Relaxed point defects in AlScO3 (C2/m)

Each is one defect in a periodic cell, named by the atoms that it adds and removes. Nearby atoms may have rearranged, and its site needn't be the most stable one. Unless it was free, the lattice is the bulk crystal's, which may come from another functional.

One interstitial H atom (Al16HO48Sc16, charge -3, atomic moments summing to 1.6 μB), loosely relaxed in r2SCAN:
81
Lattice="7.578 1.5567 -5.6108 -6.3049 7.7837 -0.0903 5.0317 7.7837 5.7913" pbc="T T T"
O 3.124 6.227 -5.223
H 1.699 9.361 -5.022
Al 6.361 1.56 -4.424
Al 6.123 4.757 -4.427
O 0.642 7.647 -4.147
O 6.923 3.266 -4.03
Sc 2.764 7.933 -4.013
Sc 2.764 10.788 -4.006
Sc 2.767 4.752 -3.904
O 4.927 1.553 -3.258
O 4.807 4.755 -3.238
O 4.873 7.793 -3.218
O 2.716 3.111 -2.422
O 2.666 6.257 -2.385
O 2.679 9.349 -2.359
O 2.685 12.454 -2.396
O 8.986 7.776 -2.28
Sc 4.817 3.144 -1.8
Sc -1.575 7.786 -1.81
Sc 4.717 9.359 -1.755
Sc 4.714 12.461 -1.753
Sc 4.695 6.272 -1.727
O 0.554 4.653 -1.483
O 6.819 6.223 -1.361
O 0.51 7.799 -1.415
O 6.829 9.347 -1.357
O 0.547 10.906 -1.402
O 6.822 12.468 -1.363
Al 1.425 3.114 -1.201
Al 1.354 6.239 -1.197
Al 1.375 9.34 -1.171
Al 1.389 12.461 -1.196
Al 7.662 7.781 -1.108
Al 7.662 10.911 -1.094
O -1.719 6.186 -0.575
O -1.734 9.409 -0.591
O 4.482 4.67 -0.457
O 4.48 7.809 -0.41
O 4.472 10.896 -0.431
O 4.437 13.993 -0.428
O 10.755 9.334 -0.275
O -3.781 7.791 0.276
O 1.869 3.139 0.475
O 1.816 6.22 0.487
O 1.855 9.332 0.498
O 1.812 12.463 0.501
O 8.083 7.772 0.59
O 8.084 10.929 0.603
Al -1.446 6.274 1.148
Al -1.45 9.344 1.134
Al 4.889 4.658 1.243
Al 4.918 7.786 1.279
Al 4.905 10.867 1.255
Al 4.839 13.958 1.266
O -0.575 4.729 1.435
O -0.577 7.811 1.417
O -0.572 10.892 1.43
O 5.734 6.212 1.525
O 5.775 9.335 1.54
O 5.722 12.427 1.522
Sc 1.52 4.65 1.789
Sc 1.529 7.78 1.813
Sc 1.524 10.864 1.802
Sc 1.508 13.993 1.808
Sc 7.899 9.349 1.864
O -2.706 9.359 2.381
O 3.598 10.872 2.448
O 3.596 4.673 2.453
O 3.603 7.783 2.458
O 3.533 13.971 2.459
O 1.407 9.344 3.343
O 1.4 12.446 3.304
O 1.412 15.586 3.267
Sc 3.484 6.256 3.998
Sc 3.493 9.307 4.007
Sc 3.487 12.408 3.954
O -0.696 14.041 4.299
O 5.614 9.333 4.4
Al 0.105 12.458 4.511
Al 0.215 15.579 4.638
O 3.166 10.914 5.284

One interstitial H atom (Al16HO48Sc16, charge -2, atomic moments summing to 0.8 μB), loosely relaxed in r2SCAN:
81
Lattice="7.578 1.5567 -5.6108 -6.3049 7.7837 -0.0903 5.0317 7.7837 5.7913" pbc="T T T"
O 3.11 6.265 -5.171
Al 6.104 1.453 -4.515
O 6.963 2.935 -4.364
Al 6.352 4.675 -4.381
O 0.713 7.75 -4.252
Sc 2.878 4.676 -3.924
Sc 2.796 7.848 -3.9
Sc 2.651 10.997 -3.818
O 4.851 1.527 -3.264
O 4.937 4.688 -3.251
H 7.621 4.677 -3.322
O 4.854 7.832 -3.232
O 2.717 3.135 -2.403
O 2.72 6.224 -2.39
O 9.001 7.785 -2.305
O 2.696 9.332 -2.349
O 2.901 12.458 -2.131
Sc 4.789 3.114 -1.762
Sc 4.786 6.237 -1.75
Sc -1.535 7.805 -1.842
Sc 4.754 9.372 -1.719
Sc 4.848 12.451 -1.714
O 0.554 4.674 -1.463
O 0.575 10.883 -1.48
O 6.879 6.235 -1.396
O 0.554 7.759 -1.426
O 6.864 9.347 -1.364
O 6.929 12.463 -1.333
Al 1.411 3.12 -1.19
Al 1.425 6.207 -1.167
Al 1.387 9.323 -1.164
Al 1.414 12.453 -1.201
Al 7.706 7.793 -1.101
Al 7.728 10.89 -1.094
O -1.973 6.299 -0.567
O -1.772 3.106 -0.489
O 4.528 4.681 -0.461
O -1.815 9.366 -0.539
O 4.511 7.781 -0.441
O 10.679 9.262 -0.408
O 4.541 10.886 -0.394
O 4.561 14.016 -0.415
O 1.856 3.112 0.487
O 1.865 6.197 0.52
O -4.476 7.83 0.452
O 1.827 9.339 0.526
O 1.768 12.444 0.524
O 8.139 7.773 0.588
O 8.164 10.89 0.595
Al -1.485 6.34 1.111
Al 4.902 4.677 1.247
O -0.613 4.86 1.235
Al -1.428 9.377 1.165
Al 4.914 7.78 1.261
Al 4.933 10.889 1.302
Al 4.94 13.968 1.281
O -0.562 7.835 1.401
O -0.55 10.91 1.44
O 5.756 6.228 1.529
O 5.764 9.326 1.536
O 5.804 12.43 1.546
Sc 1.535 7.732 1.78
Sc 1.546 10.895 1.814
Sc 1.543 14.015 1.812
Sc 1.383 4.581 1.867
Sc 7.833 9.329 1.896
O -2.694 9.339 2.397
O 3.617 4.66 2.458
O 3.608 7.789 2.457
O 3.615 10.901 2.496
O 3.617 13.98 2.466
O 1.444 9.332 3.308
O 1.442 12.452 3.328
O 1.42 15.578 3.316
Sc 3.495 6.183 3.927
Sc 3.491 9.326 4.029
Sc 3.492 12.467 4.05
O 5.589 9.349 4.319
O -0.709 14.034 4.269
Al 0.143 12.482 4.536
Al 0.138 15.591 4.549

One interstitial H atom (Al16HO48Sc16, atomic moments summing to 0.8 μB), loosely relaxed in r2SCAN:
81
Lattice="7.578 1.5567 -5.6108 -6.3049 7.7837 -0.0903 5.0317 7.7837 5.7913" pbc="T T T"
O 3.077 6.24 -5.207
Al 6.165 1.558 -4.434
Al 6.164 4.667 -4.428
O 0.703 7.789 -4.28
O 7.008 3.109 -4.204
Sc 2.813 4.711 -3.915
Sc 2.787 7.83 -3.864
Sc 2.764 10.855 -3.85
O 4.866 1.567 -3.221
O 4.868 4.657 -3.208
O 4.878 7.798 -3.226
O 2.671 3.102 -2.396
O 2.68 6.225 -2.372
O 2.668 12.446 -2.372
O 8.982 7.77 -2.307
O 2.717 9.341 -2.294
Sc -1.504 7.776 -1.862
Sc 4.711 3.107 -1.689
Sc 4.739 6.23 -1.711
Sc 4.747 9.336 -1.688
Sc 4.734 12.441 -1.709
O 0.51 4.671 -1.44
O 0.535 7.781 -1.434
O 0.501 10.878 -1.436
O 6.825 12.457 -1.369
O 6.821 6.221 -1.346
O 6.837 9.34 -1.341
Al 1.36 3.111 -1.191
Al 1.376 6.217 -1.174
Al 1.377 9.339 -1.155
Al 1.35 12.44 -1.186
Al 7.674 7.777 -1.107
Al 7.67 10.903 -1.097
O -1.844 6.263 -0.511
O -1.882 9.279 -0.491
O 4.461 4.668 -0.418
O 4.463 7.767 -0.411
O 4.471 10.903 -0.405
O 4.459 13.999 -0.425
O 10.737 9.335 -0.335
H -3.265 7.976 0.045
O -4.22 7.814 0.224
O 1.807 3.095 0.493
O 1.809 6.214 0.521
O 1.804 9.336 0.54
O 1.806 12.436 0.505
O 8.135 7.784 0.583
O 8.125 10.917 0.593
Al -1.382 6.218 1.19
Al -1.38 9.34 1.202
Al 4.9 4.674 1.279
Al 4.899 7.781 1.279
Al 4.905 10.897 1.29
Al 4.915 14.001 1.264
O -0.559 4.659 1.436
O -0.542 7.779 1.448
O -0.554 10.9 1.428
O 5.754 6.227 1.539
O 5.752 9.335 1.536
O 5.757 12.45 1.538
Sc 1.536 4.622 1.783
Sc 1.533 7.763 1.802
Sc 7.842 9.358 1.849
Sc 1.53 10.897 1.806
Sc 1.541 14.006 1.759
O -2.705 9.318 2.387
O 3.593 4.665 2.482
O 3.596 7.78 2.492
O 3.592 10.899 2.495
O 3.602 14 2.47
O 1.422 15.567 3.246
O 1.403 9.34 3.31
O 1.401 12.47 3.304
Sc 3.439 6.215 3.999
Sc 3.442 9.339 4.004
Sc 3.459 12.457 4.007
O 5.535 9.335 4.339
O -0.765 14.022 4.263
Al 0.067 15.571 4.364
Al 0.09 12.459 4.51
O 3.167 10.903 5.279

One interstitial H atom (Al32HO96Sc32, charge +1), loosely relaxed in r2SCAN:
161
Lattice="0 -12.454 0 12.6097 0 0.1806 -2.5463 -6.227 11.4021" pbc="T T T"
O 1.826 -12.454 0.514
O 1.845 -9.343 0.512
O 1.832 -6.227 0.514
O 1.846 -3.11 0.512
O 8.118 -10.897 0.592
O 8.133 -7.785 0.6
O 8.133 -4.667 0.601
O 8.119 -1.556 0.592
Al 4.87 -10.833 1.271
Al 4.914 -7.771 1.277
Al 4.913 -4.682 1.278
Al 4.87 -1.62 1.271
Al 11.264 -12.454 1.353
Al 11.218 -9.336 1.365
Al 11.222 -6.227 1.366
Al 11.218 -3.117 1.364
O 5.76 -9.329 1.537
O 5.768 -6.226 1.532
O 5.759 -3.124 1.537
O 12.078 -10.888 1.617
O 12.069 -7.785 1.62
O 12.069 -4.669 1.62
O 12.079 -1.565 1.617
O 5.729 -12.453 1.711
Sc 1.536 -10.89 1.785
Sc 1.542 -7.781 1.795
Sc 1.542 -4.673 1.794
Sc 1.536 -1.564 1.785
Sc 8.025 -12.454 1.855
Sc 7.853 -9.33 1.885
Sc 7.855 -6.226 1.883
Sc 7.853 -3.122 1.885
O 3.603 -10.911 2.498
O 3.608 -7.786 2.485
O 3.608 -4.667 2.486
O 3.603 -1.542 2.497
O 9.961 -12.454 2.573
O 9.91 -9.349 2.574
O 9.914 -6.227 2.575
O 9.911 -3.104 2.573
H 5.662 -12.454 2.802
O 1.391 -12.454 3.313
O 1.424 -9.347 3.309
O 1.42 -6.227 3.307
O 1.423 -3.107 3.309
O 7.731 -13.989 3.38
O 7.731 -10.918 3.38
O 7.726 -7.787 3.395
O 7.726 -4.666 3.396
Sc 3.36 -12.454 4.037
Sc 3.482 -9.33 4.002
Sc 3.481 -6.227 3.997
Sc 3.481 -3.123 4.002
Sc 9.799 -14.021 4.106
Sc 9.799 -10.886 4.106
Sc 9.792 -7.78 4.087
Sc 9.792 -4.673 4.087
O 5.584 -12.453 4.18
O -0.74 -14.017 4.264
O -0.74 -10.891 4.264
O 5.574 -9.339 4.34
O -0.736 -7.785 4.261
O 5.568 -6.227 4.348
O -0.735 -4.669 4.261
O 5.573 -3.114 4.339
Al 0.084 -12.454 4.528
Al 0.116 -9.336 4.517
Al 0.112 -6.227 4.515
Al 0.116 -3.117 4.518
Al 6.437 -14.036 4.597
Al 6.438 -10.872 4.597
Al 6.418 -7.778 4.602
Al 6.417 -4.675 4.603
O 3.206 -14.014 5.293
O 3.206 -10.893 5.292
O 3.202 -7.784 5.281
O 3.202 -4.67 5.281
O 9.509 -12.454 5.37
O 9.494 -9.34 5.373
O 9.503 -6.227 5.368
O 9.494 -3.114 5.373
O 0.558 -15.564 6.214
O 0.558 -12.454 6.213
O 0.558 -9.343 6.214
O 0.556 -6.227 6.212
O 6.834 -13.986 6.288
O 6.836 -10.92 6.288
O 6.86 -7.788 6.298
O 6.86 -4.664 6.299
Al 3.647 -14.014 6.993
Al 3.648 -10.892 6.992
Al 3.646 -7.783 6.978
Al 3.646 -4.67 6.978
Al 9.947 -15.568 7.07
Al 9.948 -12.453 7.072
Al 9.948 -9.339 7.07
Al 9.946 -6.227 7.066
O 4.495 -15.569 7.234
O 4.493 -12.453 7.218
O 4.495 -9.337 7.234
O 4.49 -6.226 7.239
O 10.795 -14.011 7.32
O 10.795 -10.896 7.32
O 10.794 -7.783 7.321
O 10.794 -4.67 7.321
Sc 0.268 -14.012 7.501
Sc 0.268 -10.895 7.501
Sc 0.266 -7.783 7.491
Sc 0.266 -4.67 7.491
Sc 6.578 -15.564 7.582
Sc 6.574 -12.453 7.607
Sc 6.579 -9.342 7.582
Sc 6.58 -6.227 7.579
O 2.336 -14.012 8.194
O 2.337 -10.895 8.193
O 2.337 -7.787 8.183
O 2.337 -4.667 8.183
O 8.637 -15.563 8.273
O 8.638 -12.453 8.274
O 8.637 -9.344 8.273
O 8.639 -6.226 8.274
O 0.15 -15.573 9.012
O 0.148 -12.454 9.009
O 0.151 -9.336 9.012
O 0.151 -6.227 9.01
O 6.45 -17.122 9.091
O 6.451 -14.012 9.097
O 6.451 -10.894 9.097
O 6.45 -7.786 9.092
Sc 2.21 -15.567 9.694
Sc 2.207 -12.454 9.704
Sc 2.211 -9.342 9.694
Sc 2.217 -6.227 9.662
Sc 8.518 -17.122 9.783
Sc 8.519 -14.01 9.792
Sc 8.519 -10.897 9.792
Sc 8.518 -7.785 9.783
O -2.007 -17.124 9.965
O -2.007 -14.012 9.966
O 4.296 -12.454 10.049
O -2.006 -10.896 9.965
O -2.007 -7.784 9.965
O 4.292 -15.564 10.05
O 4.292 -9.344 10.05
O 4.292 -6.227 10.069
Al -1.159 -15.567 10.217
Al -1.159 -12.454 10.218
Al -1.158 -9.341 10.217
Al -1.159 -6.227 10.213
Al 5.14 -17.12 10.29
Al 5.143 -14.01 10.305
Al 5.144 -10.898 10.305
Al 5.14 -7.788 10.291
O 1.956 -17.152 10.987
O 1.924 -14.017 10.984
O 1.924 -10.892 10.984
O 1.956 -7.756 10.987
O 8.227 -15.571 11.071
O 8.231 -12.454 11.072
O 8.228 -9.337 11.071
O 8.229 -6.227 11.074

One interstitial H atom (Al32HO96Sc32, charge -1), relaxed in r2SCAN:
161
Lattice="0 -12.454 0 12.6097 0 0.1806 -2.5463 -6.227 11.4021" pbc="T T T"
O 1.816 -12.414 0.544
O 1.831 -9.34 0.521
O 1.817 -6.265 0.544
O 1.831 -3.113 0.512
O 8.117 -10.903 0.593
O 8.116 -7.776 0.593
O 8.112 -4.665 0.595
O 8.113 -1.561 0.595
Al 11.112 -12.558 1.281
Al 4.88 -10.891 1.27
Al 4.88 -7.788 1.27
Al 11.111 -6.122 1.282
Al 4.888 -4.669 1.263
Al 11.175 -3.113 1.322
Al 4.889 -1.555 1.263
O 11.984 -11.083 1.431
Al 11.371 -9.34 1.412
O 11.984 -7.597 1.428
O 5.737 -12.453 1.513
O 5.755 -9.34 1.525
O 5.737 -6.226 1.513
O 5.738 -3.112 1.514
O 12.036 -4.635 1.58
O 12.037 -1.591 1.579
Sc 1.521 -4.692 1.777
Sc 1.521 -1.534 1.777
Sc 7.81 -12.457 1.879
Sc 1.364 -10.829 1.869
Sc 7.865 -9.34 1.865
Sc 1.365 -7.851 1.868
Sc 7.809 -6.222 1.879
Sc 7.819 -3.113 1.878
H 0.066 -9.339 2.265
O 9.866 -12.5 2.549
O 3.601 -10.902 2.487
O 9.953 -9.339 2.545
O 3.6 -7.778 2.486
O 9.865 -6.179 2.549
O 3.589 -4.663 2.471
O 3.589 -1.562 2.471
O 9.882 -3.112 2.552
O 1.407 -12.469 3.317
O 1.407 -6.212 3.316
O 1.4 -3.114 3.302
O 7.699 -14.02 3.393
O 7.744 -10.901 3.38
O 7.745 -7.779 3.381
O 7.699 -4.66 3.393
O 1.616 -9.34 3.537
Sc 3.474 -12.435 3.968
Sc 9.821 -10.897 4.025
Sc 3.567 -9.34 3.996
Sc 9.82 -7.782 4.026
Sc 3.474 -6.245 3.967
Sc 3.45 -3.113 3.984
Sc 9.762 -14.014 4.077
Sc 9.763 -4.664 4.077
O -0.759 -14.016 4.249
O -0.703 -10.903 4.207
O -0.703 -7.777 4.207
O -0.758 -4.665 4.249
O 5.577 -12.452 4.337
O 5.577 -6.228 4.337
O 5.543 -3.113 4.344
O 5.646 -9.34 4.367
Al 0.101 -12.47 4.513
Al 0.142 -9.34 4.498
Al 0.102 -6.21 4.513
Al 0.095 -3.113 4.504
Al 6.394 -14.016 4.602
Al 6.447 -10.911 4.598
Al 6.448 -7.769 4.599
Al 6.394 -4.663 4.602
O 3.197 -14.005 5.269
O 9.516 -12.439 5.343
O 3.252 -10.915 5.287
O 9.538 -9.34 5.32
O 3.253 -7.766 5.286
O 9.516 -6.239 5.343
O 3.197 -4.675 5.269
O 9.475 -3.112 5.37
O 0.536 -15.567 6.206
O 0.528 -12.455 6.214
O 0.486 -9.34 6.226
O 0.528 -6.225 6.214
O 6.851 -14.017 6.296
O 6.881 -10.917 6.296
O 6.881 -7.763 6.296
O 6.85 -4.662 6.297
Al 3.635 -14.01 6.964
Al 9.936 -12.457 7.047
Al 3.65 -10.904 6.981
Al 9.953 -9.339 7.021
Al 3.649 -7.776 6.981
Al 9.936 -6.221 7.047
Al 3.635 -4.668 6.964
Al 9.924 -15.566 7.069
O 4.481 -15.566 7.228
O 4.49 -12.464 7.245
O 4.489 -9.34 7.234
O 4.49 -6.216 7.244
O 10.782 -14.013 7.302
O 10.78 -10.9 7.312
O 10.78 -7.779 7.311
O 10.782 -4.665 7.302
Sc 0.251 -14.011 7.499
Sc 0.252 -10.899 7.501
Sc 6.568 -9.34 7.548
Sc 0.252 -7.782 7.501
Sc 0.251 -4.668 7.499
Sc 6.573 -15.566 7.593
Sc 6.573 -12.461 7.585
Sc 6.572 -6.218 7.585
O 2.324 -14.009 8.17
O 2.328 -10.896 8.175
O 8.635 -9.34 8.218
O 2.327 -7.783 8.174
O 2.323 -4.67 8.17
O 8.628 -15.567 8.288
O 8.633 -12.466 8.255
O 8.633 -6.213 8.255
O 0.137 -15.567 9.006
O 0.138 -12.455 9.018
O 0.135 -9.34 9.01
O 0.138 -6.225 9.017
O 6.444 -17.118 9.098
O 6.445 -14.017 9.098
O 6.436 -10.882 9.065
O 6.436 -7.798 9.065
Sc 2.204 -15.567 9.687
Sc 2.205 -12.455 9.689
Sc 8.52 -10.887 9.725
Sc 2.206 -9.34 9.688
Sc 8.52 -7.793 9.725
Sc 2.205 -6.225 9.689
Sc 8.509 -17.124 9.832
Sc 8.509 -14.011 9.833
O -2.01 -17.124 9.943
O -2.01 -14.01 9.942
O 4.289 -15.567 10.043
O 4.292 -12.447 10.043
O -2.009 -10.905 9.969
O 4.289 -9.34 10.046
O -2.009 -7.775 9.969
O 4.292 -6.233 10.043
Al -1.163 -15.567 10.231
Al -1.158 -12.467 10.249
Al -1.168 -9.34 10.224
Al -1.158 -6.213 10.249
Al 5.133 -17.127 10.298
Al 5.133 -14.007 10.298
Al 5.148 -10.894 10.293
Al 5.148 -7.786 10.293
O 1.93 -17.123 10.963
O 1.93 -14.012 10.963
O 8.093 -12.379 10.995
O 1.911 -10.896 10.965
O 8.204 -9.34 11.019
O 1.911 -7.784 10.965
O 8.095 -6.301 10.994
O 8.274 -15.568 11.097
